Relaxed structures: amorphous Ge5Te90Se5

A learned potential made each cell by melting and quenching, and DFT then relaxed it at 0 K.

A cell of the glass, with its volume free (5 Ge, 5 Se and 90 Te atoms), relaxed in r2SCAN+rVV10:
100
Lattice="15.3668 0 0 0 15.3668 0 0 0 15.3668" pbc="T T T"
Te 14.284 5.443 0.047
Te 4.889 1.648 0.119
Te 3.653 9.518 0.735
Te 13.347 13.515 0.654
Te 9.211 0.96 0.862
Te 7.167 5.171 0.869
Te 11.85 7.154 0.861
Ge 8.156 13.892 0.919
Se 5.781 14.072 0.859
Te 1.029 1.547 1.047
Te 9.591 10.404 1.047
Te 6.506 9.478 1.111
Te 0.67 7.277 1.28
Te 13.859 2.237 1.862
Te 7.132 2.061 2.386
Te 4.949 5.625 2.588
Te 2.128 14.012 2.708
Te 12.878 15.163 2.873
Te 11.376 4.529 2.975
Te 3.925 11.947 3.03
Te 8.602 12.414 3.064
Te 0.933 5.141 3.229
Te 10.71 8.489 3.37
Te 9.044 6.188 3.457
Te 6.19 14.931 3.466
Te 6.629 8.203 3.679
Te 11.977 12.091 3.74
Te 14.747 11.571 4.014
Te 14.408 8.837 4.318
Te 2.976 0.793 4.364
Te 2.745 9.925 4.579
Te 13.289 5.472 4.881
Te 2.857 6.021 5.056
Te 8.832 9.914 5.183
Te 12.425 1.803 5.506
Te 0.624 1.223 5.855
Te 6.349 3.84 5.966
Te 4.951 9.742 6.246
Te 3.64 3.429 6.335
Te 11.031 11.472 6.295
Te 6.723 0.061 6.462
Te 5.896 6.617 6.52
Te 9.499 14.725 6.455
Te 9.916 2.174 6.616
Se 6.135 12.969 6.673
Te 12.705 14.707 6.791
Te 13.549 9.092 7.047
Se 2.359 13.216 6.98
Te 11.663 5.076 7.154
Te 9.999 7.31 7.186
Te 0.287 11.28 7.408
Te 14.834 6.561 7.723
Ge 1.609 15.278 7.931
Te 2.008 7.6 8.091
Te 15.116 3.291 8.339
Se 4.248 10.525 8.546
Ge 4.436 13.022 8.51
Te 3.828 1.11 8.659
Te 7.674 9.571 9.091
Te 6.241 7.176 9.292
Te 12.67 0.187 9.432
Te 8.858 4.609 9.389
Te 6.914 2.679 9.488
Ge 10.065 8.492 9.558
Te 9.088 15.004 9.818
Te 12.506 12.539 9.865
Te 2.449 3.411 10.067
Te 12.404 9.661 10.118
Te 0.135 14.84 10.075
Te 0.584 11.188 10.167
Te 9.709 12.349 10.279
Se 10.663 3.05 10.451
Te 1.518 8.579 10.63
Te 14.13 3.945 10.895
Te 6.332 11.971 11.195
Te 12.537 6.402 11.35
Te 2.683 13.602 11.684
Te 1.04 5.324 11.83
Te 4.437 4.567 11.941
Te 6.539 2.535 12.225
Te 10.24 8.15 12.241
Te 5.597 14.375 12.241
Ge 10.902 4.564 12.293
Te 8.468 0.081 12.516
Te 5.374 7.804 12.572
Te 8.775 5.923 13.012
Te 13.156 1.275 13.087
Te 3.041 1.539 13.158
Te 6.741 10.105 13.337
Te 3.264 11.455 13.798
Te 15.129 8.826 14.022
Te 11.594 14.495 14.097
Te 1.359 14.937 14.099
Te 1.043 3.682 14.312
Te 3.062 7.488 14.28
Te 11.885 3.344 14.395
Te 9.075 12.364 14.37
Te 0.686 11.375 14.741
Te 12.476 9.646 15.068
Te 4.514 4.476 15.315

A cell of the glass, with its volume free (5 Ge, 5 Se and 90 Te atoms), relaxed in r2SCAN+rVV10:
100
Lattice="15.4135 0 0 0 15.4135 0 0 0 15.4135" pbc="T T T"
Te 8.609 8.968 0.017
Te 2.286 0.662 0.216
Te 10.977 7.514 0.244
Te 11.229 0.356 0.401
Te 0.97 5.095 0.421
Te 14.86 8.978 0.746
Te 14.732 2.257 1.107
Te 11.68 11.741 1.075
Te 14.022 6.281 1.215
Te 6.623 0.757 1.288
Te 13.534 15.17 1.805
Te 3.502 7.984 1.857
Te 5.538 10.917 1.85
Te 10.102 2.317 2.168
Se 5.127 2.642 2.18
Te 7.358 6.374 2.206
Te 3.831 13.137 2.306
Te 2.516 5.501 2.712
Te 10.623 5.235 3.158
Te 9.436 9.77 3.17
Te 8.957 13.487 3.272
Te 0.276 12.448 3.598
Te 6.626 4.021 3.698
Te 7.158 0.011 4.089
Te 2.725 0.374 4.05
Te 0.654 2.226 4.087
Te 11.228 7.967 4.119
Te 12.97 4.713 4.511
Te 11.985 0.973 4.573
Te 15.078 8.403 4.591
Te 13.699 10.927 4.626
Te 7.218 9.422 4.938
Te 2.385 9.988 4.885
Te 4.182 12.343 5
Te 11.002 13.815 5.096
Te 4.494 6.17 5.506
Ge 1.783 13.848 5.609
Te 7.241 6.8 5.783
Te 10.062 2.282 6.276
Ge 15.193 2.338 6.712
Te 3.466 8.386 6.841
Te 0.825 5.21 6.872
Te 14.842 14.879 6.944
Te 11.849 4.26 7.073
Te 7.589 14.965 7.146
Te 10.158 7.628 7.247
Te 14.801 7.647 7.254
Te 9.371 10.329 7.305
Se 2.199 2.277 7.405
Te 6.034 1.771 7.465
Te 14.624 10.844 7.907
Te 3.356 14.567 7.857
Te 7.679 3.961 8.032
Te 6.254 11.375 8.162
Se 12.64 12.487 8.256
Te 10.171 0.078 8.967
Te 3.624 12.032 8.965
Se 6.394 7.281 9.239
Te 0.743 14.43 9.364
Te 10.837 11.148 9.55
Ge 2.002 3.067 9.643
Te 15.369 4.713 9.581
Se 4.128 4.175 9.762
Te 8.893 6.925 9.751
Ge 6.252 9.518 10.004
Te 11.072 3.602 10.254
Te 0.356 10.724 10.432
Te 12.002 6.213 10.6
Te 12.411 0.623 10.737
Te 2.518 7.529 10.691
Te 5.575 1.368 10.836
Te 8.379 3.252 10.793
Te 6.412 14.156 10.806
Te 13.674 13.536 11.111
Te 9.087 14.492 11.376
Te 1.575 1.217 11.488
Te 4.081 9.646 11.467
Te 8.189 10.246 11.582
Te 14.515 8.634 11.784
Te 3.842 5.442 11.985
Te 12.316 10.114 12.647
Te 14.934 4.105 12.732
Te 2.949 13.148 12.668
Te 8.075 7.792 12.897
Te 12.871 5.97 13.267
Te 8.858 1.773 13.497
Te 5.827 2.171 13.555
Te 2.792 2.696 13.775
Te 14.377 14.318 13.754
Te 1.926 10.957 13.914
Te 13.305 2.133 13.961
Te 10.437 12.548 14.1
Te 6.157 11.059 14.591
Te 7.865 13.287 14.75
Te 4.505 7.441 14.772
Te 4.336 14.387 14.782
Te 6.583 5.414 15.167
Ge 12.51 9.579 15.217
Te 9.408 3.869 15.274
Te 15.284 12.142 15.35

A cell of the glass, with its volume free (5 Ge, 5 Se and 90 Te atoms), relaxed in r2SCAN+rVV10:
100
Lattice="15.2715 0 0 0 15.2715 0 0 0 15.2715" pbc="T T T"
Te 14.315 8.858 0.068
Te 0.279 0.918 0.273
Te 8.067 10.721 0.338
Te 11.511 14.878 0.305
Te 3.857 11.032 0.384
Te 10.956 3.346 0.546
Te 2.294 14.166 0.513
Te 6.083 8.925 1.125
Te 6.108 13.383 1.602
Te 7.028 2.01 1.949
Te 4.742 4.554 2.118
Te 7.93 6.828 2.062
Te 13.623 15.194 2.153
Te 3.255 6.863 2.265
Te 14.249 5.419 2.486
Te 0.354 12.753 2.516
Te 4.111 15.158 2.455
Te 8.897 3.974 2.553
Te 13.046 9.15 2.761
Te 2.405 10.667 2.786
Te 9.312 10.547 3.105
Te 12.249 3.771 3.415
Te 1.307 3.666 3.635
Te 9.14 14.343 3.858
Te 11.536 12.566 4.188
Te 4.596 8.408 4.339
Te 6.845 11.353 4.356
Te 14.182 11.143 4.508
Te 6.289 1.417 4.55
Te 14.675 7.259 4.568
Te 4.149 3.283 4.781
Te 6.77 6.665 4.769
Te 14.711 1.997 4.878
Te 10.583 1.131 4.989
Te 1.46 0.002 5.081
Te 3.684 12.847 5.32
Te 10.754 7.23 5.51
Te 1.678 5.918 5.787
Ge 8.531 8.748 5.812
Te 12.743 14.69 5.862
Te 8.467 3.941 6.086
Te 7.8 13.18 6.258
Te 2.319 10.914 6.777
Te 3.01 1.391 6.928
Te 10.443 11.008 7.203
Se 12.264 3.962 7.278
Ge 10.301 5.37 7.267
Te 12.699 9.373 7.286
Te 15.088 13.045 7.287
Te 4.659 9.456 7.365
Se 0.95 8.036 7.454
Te 4.538 14.114 7.701
Te 5.425 5.987 7.782
Te 0.988 4.192 8.122
Te 6.747 3.497 8.231
Te 7.466 7.983 8.333
Te 8.458 0.469 8.499
Te 6.176 11.848 8.603
Te 14.517 0.536 8.772
Te 11.296 0.104 8.912
Te 13.979 11.201 9.026
Ge 0.355 6.5 9.168
Ge 12.721 4.38 9.575
Te 9.5 6.196 9.666
Se 13.311 6.68 9.756
Te 9.619 10.053 9.76
Te 6.737 14.346 10.19
Te 4.173 3.24 10.344
Te 14.72 2.927 10.453
Te 2.023 15.038 10.59
Te 2.867 10.986 10.724
Se 10.778 4.056 10.893
Te 4.949 5.966 11.019
Te 9.608 12.375 11.268
Te 1.669 7.193 11.359
Te 14.82 14.032 11.417
Te 11.829 1.064 11.493
Te 6.002 8.92 11.705
Te 6.096 2.101 11.92
Te 3.772 13.295 11.979
Te 14.718 8.758 12.203
Te 12.125 11.977 12.417
Te 8.506 8.089 12.462
Ge 1.328 10.515 12.761
Te 9.539 0.272 12.879
Te 2.018 2.341 13.154
Te 11.353 6.346 13.25
Te 6.187 11.427 13.281
Te 8.88 2.899 13.751
Te 14.465 5.195 13.834
Te 0.155 12.588 13.793
Te 4.367 0.963 13.914
Te 5.128 5.752 13.886
Te 13.298 2.67 14.196
Te 7.857 5.872 14.171
Te 6.813 14.248 14.271
Se 2.476 9.174 14.388
Te 1.685 4.55 14.902
Te 11.557 8.456 14.982
Te 11.392 12.151 15.088

A cell of the glass, with its volume free (5 Ge, 5 Se and 90 Te atoms), relaxed in r2SCAN+rVV10:
100
Lattice="15.4379 0 0 0 15.4379 0 0 0 15.4379" pbc="T T T"
Te 10.261 10.633 0.181
Te 14.469 15.296 0.188
Te 3.607 14.11 0.381
Te 0.171 5.52 0.549
Te 2.903 2.194 1.141
Te 6.783 9.19 1.165
Se 2.522 4.795 1.332
Ge 14.324 11.636 1.52
Te 12.912 9.48 1.957
Te 12.896 13.724 1.981
Te 14.356 2.017 2.069
Te 5.502 13.187 2.22
Te 8.407 15.199 2.204
Te 10.735 1.253 2.304
Te 4.522 10.239 2.4
Se 1.74 13.833 2.511
Te 9.247 5.501 2.587
Te 9.067 10.11 2.633
Te 3.283 7.605 2.693
Te 5.864 6.557 2.985
Te 0.98 11.323 3.114
Te 13.162 5.109 3.345
Te 15.072 8.475 3.448
Ge 9.914 3.226 3.837
Te 4.495 0.572 4.051
Ge 3.588 13.484 4.207
Te 15.363 0.918 4.374
Te 5.211 4.268 4.384
Te 11.29 11.849 4.413
Te 2.328 2.312 4.567
Te 7.149 11.679 4.725
Te 0.004 5.083 4.921
Te 9.236 13.618 4.991
Se 11.755 3.903 5.255
Te 8.152 2.238 5.529
Te 2.442 8.96 5.78
Te 10.594 7.611 5.876
Te 8.238 6.282 5.951
Te 14.013 9.04 5.999
Te 13.944 12.61 6.071
Te 11.925 15.412 6.357
Te 4.943 8.116 6.533
Te 4.256 5.477 6.82
Te 5.162 12.003 6.76
Te 1.35 12.689 6.79
Te 14.445 6.428 7.075
Te 10.059 10.129 7.126
Te 10.252 2.093 7.29
Te 4.908 1.457 7.394
Te 13.676 1.706 7.714
Te 1.691 15.164 7.979
Te 6.906 14.944 8.115
Te 1.731 9.699 8.425
Te 8.432 5.144 8.55
Ge 13.033 12.064 8.546
Te 7.965 9.15 8.845
Te 11.147 5.794 8.948
Te 12.319 9.535 8.929
Te 10.926 13.571 9.021
Te 6.768 11.611 9.057
Te 1.804 6.996 9.213
Te 5.293 3.308 9.464
Te 14.813 0.156 9.625
Te 8.245 0.854 10.077
Te 6.054 6.756 10.201
Te 3.619 15.118 10.192
Te 1.878 3.683 10.338
Te 14.843 12.314 10.404
Te 13.927 6.331 10.845
Te 14.544 9.604 11.078
Te 10.432 4.278 11.262
Te 3.521 7.581 11.338
Te 10.479 12.235 11.392
Te 5.928 1.504 11.549
Te 3.163 11.116 11.67
Te 11.87 0.696 11.814
Te 14.977 3.649 11.858
Te 2.334 13.75 12.197
Se 10.751 8.302 12.293
Ge 11.827 6.19 12.383
Te 3.32 4.816 12.467
Te 7.283 7.096 12.689
Te 7.252 11.133 12.708
Te 0.632 1.185 13.097
Te 12.115 13.753 13.124
Te 12.766 9.596 13.329
Te 3.164 2.046 13.796
Te 4.759 10.472 13.826
Te 10.611 2.056 13.898
Te 0.765 7.267 13.934
Te 6.003 14.532 14.021
Te 5.209 6.627 14.428
Te 15.25 11.527 14.482
Te 12.95 3.409 14.675
Se 12.102 5.82 14.742
Te 8.303 12.646 14.748
Te 7.392 1.106 15.297
Te 1.58 9.492 15.307
Te 6.086 3.992 15.357
Te 8.745 4.72 15.386

A cell of the glass, with its volume free (5 Ge, 5 Se and 90 Te atoms), relaxed in r2SCAN+rVV10:
100
Lattice="15.3494 0 0 0 15.3494 0 0 0 15.3494" pbc="T T T"
Te 12.033 5.351 0.395
Te 5.437 11.495 0.525
Te 1.117 7.049 0.693
Te 1.986 13.974 0.664
Ge 11.717 11.337 0.839
Te 7.872 9.796 1.104
Te 13.061 13.543 1.285
Te 0.478 2.797 1.387
Te 5.322 8.187 1.466
Te 5.087 15.016 1.558
Te 4.303 2.279 1.684
Se 9.609 11.904 1.701
Te 9.198 3.203 2.021
Te 12.934 9.245 2.012
Te 12.895 1.707 2.139
Te 6.165 5.632 2.202
Te 0.167 10.285 2.246
Te 9.678 7.89 2.529
Te 10.269 0.711 2.9
Ge 0.504 14.09 3.04
Te 1.287 5.242 3.055
Te 7.319 14.988 3.294
Te 4.868 11.785 3.428
Te 11.718 13.25 3.863
Te 1.095 1.329 4.016
Te 10.212 4.506 4.261
Te 14.186 5.932 4.256
Te 6.072 9.41 4.277
Te 3.7 2.309 4.368
Te 12.89 3.24 4.457
Te 7.553 6.309 4.523
Te 10.462 9.396 4.751
Te 1.819 12.372 4.789
Te 15.08 8.834 4.85
Te 13.666 14.65 5.315
Te 5.871 14.007 5.518
Te 8.181 2.121 5.93
Te 2.245 8.559 5.996
Te 5.945 4.67 6.22
Te 14.921 12.468 6.534
Te 10.493 0.519 6.568
Te 8.812 12.838 6.553
Te 7.321 10.4 6.711
Te 1.523 5.749 6.81
Te 11.862 6.193 6.817
Te 9.659 7.908 6.945
Te 2.588 14.923 6.952
Te 11.308 11.745 7.42
Te 6.396 0.682 7.557
Te 0.624 2.933 7.722
Te 4.874 11.568 7.736
Te 8.376 4.252 7.857
Te 13.862 8.363 7.853
Te 3.275 2.049 7.983
Te 5.288 7.414 8.079
Te 11.313 3.513 8.527
Te 0.81 10.044 8.505
Te 3.263 5.801 9.003
Te 2.673 13.101 9.166
Te 10.442 0.862 9.322
Te 14.654 6.187 9.424
Te 10.416 10.526 9.75
Te 13.921 13.91 9.704
Se 8.83 6.449 9.78
Te 4.95 9.644 9.762
Te 8.368 12.352 10.274
Te 14.746 2.591 10.492
Ge 10.629 5.144 10.539
Te 5.074 14.278 10.507
Te 14.61 11.346 10.624
Te 0.637 0.168 10.917
Te 5.984 4.37 11.049
Te 12.763 6.459 11.411
Te 2.2 8.022 11.645
Te 7.253 0.476 11.837
Te 1.756 12.445 12.051
Te 11.886 14.805 12.213
Se 9.946 3.672 12.304
Ge 5.538 2.374 12.678
Te 1.996 4.296 12.686
Te 8.082 10.974 12.669
Te 10.153 7.751 12.806
Ge 7.825 4.624 12.901
Te 5.313 10.942 12.873
Te 3.029 1.617 13.197
Te 4.437 8.135 13.193
Te 4.056 14.017 13.151
Te 13.358 2.314 13.27
Te 0.252 8.718 13.529
Te 11.89 10.929 13.623
Te 13.665 13.128 13.643
Te 8.001 6.862 14.249
Te 8.047 14.584 14.197
Te 10.384 0.622 14.298
Te 14.446 4.585 14.519
Se 6.778 3.228 14.561
Te 0.07 0.467 14.741
Se 11.943 7.708 14.745
Te 1.162 11.223 14.729
Te 3.16 5.577 14.806

A cell of the glass, with its volume free (5 Ge, 5 Se and 90 Te atoms), relaxed in r2SCAN+rVV10:
100
Lattice="15.4347 0 0 0 15.4347 0 0 0 15.4347" pbc="T T T"
Te 7.259 5.708 0.008
Te 2.303 13.431 0.302
Te 9.803 15.365 0.316
Te 1.195 1.277 0.42
Te 10.088 5.61 0.407
Te 11.183 11.472 0.358
Te 8.609 9.476 0.462
Ge 1.153 3.932 0.596
Te 5.646 1.323 0.763
Se 6.605 12.995 0.801
Te 13.163 7.594 1.025
Ge 15.392 9.079 1.211
Se 3.247 4.542 1.615
Te 6.568 7.889 1.633
Te 10.738 3.308 1.65
Te 14.331 0.441 2.049
Ge 7.86 11.404 2.108
Te 14.78 11.482 2.118
Te 4.489 13.085 2.241
Te 3.261 10.071 2.332
Te 14.867 4.724 2.449
Te 1.653 7.747 2.628
Te 10.14 12.663 2.647
Te 6.974 3.411 2.681
Te 11.884 9.037 3.082
Te 3.971 0.848 3.315
Ge 2.882 3.252 3.581
Te 9.842 7.271 3.715
Te 7.204 0.946 3.935
Se 0.485 2.898 3.942
Te 1.512 11.586 3.946
Te 6.429 10.762 4.238
Te 10.105 0.876 4.264
Te 10.698 3.562 4.482
Te 5.266 6.431 4.58
Te 7.672 4.978 4.957
Te 14.088 6.996 5.251
Te 11.93 12.689 5.481
Te 3.377 4.785 5.682
Te 2.009 0.606 6.043
Te 9.297 13.372 6.115
Te 8.433 10.712 6.164
Te 2.338 8.82 6.276
Te 10.102 6.878 6.531
Te 3.689 11.207 6.543
Te 15.095 11.652 6.597
Te 12.365 8.375 6.941
Se 5.522 2.589 7.147
Te 13.449 2.079 7.155
Te 0.076 5.654 7.217
Te 5.559 14.028 7.171
Ge 4.122 0.697 7.607
Te 6.132 7.906 7.565
Te 9.457 3.351 7.955
Te 13.214 13.217 7.951
Te 7.566 1.231 8.118
Te 0.185 0.816 8.265
Se 13.626 4.348 8.339
Te 3.531 7.453 8.368
Te 2.014 12.555 8.416
Te 10.046 10.013 9.011
Te 11.023 0.128 9.733
Te 12.452 11.084 9.74
Te 2.433 3.387 9.801
Te 4.583 12.962 9.886
Te 10.679 6.33 9.968
Te 3.316 0.684 10.131
Te 6.603 4.718 10.075
Te 7.197 8.109 10.121
Te 8.904 13.775 10.062
Te 13.829 7.773 10.334
Te 10.913 3.592 10.427
Te 0.932 8.857 10.458
Te 0.348 11.54 10.85
Te 8.079 10.69 11.036
Te 7.102 2.05 11.083
Te 4.202 4.82 11.433
Te 12.951 14.345 11.414
Te 14.451 1.266 11.685
Te 15.21 4.391 11.882
Te 7.471 14.621 12.238
Te 3.52 11.637 12.304
Te 9.322 6.823 12.376
Te 4.947 8.015 12.714
Te 10.721 9.145 12.853
Te 12.665 4.723 13.023
Te 13.293 8.007 13.111
Te 5.859 10.577 13.392
Te 14.169 11.007 13.403
Te 3.658 14.41 13.539
Te 10.087 1.911 13.821
Te 15.311 13.661 13.791
Te 7.253 2.682 13.924
Te 1.413 5.475 13.881
Te 13.115 2.032 14.038
Te 9.503 13.204 13.994
Te 3.691 1.87 14.285
Te 1.166 9.384 14.345
Te 3.534 7.757 15.159
Te 13.146 14.63 15.316
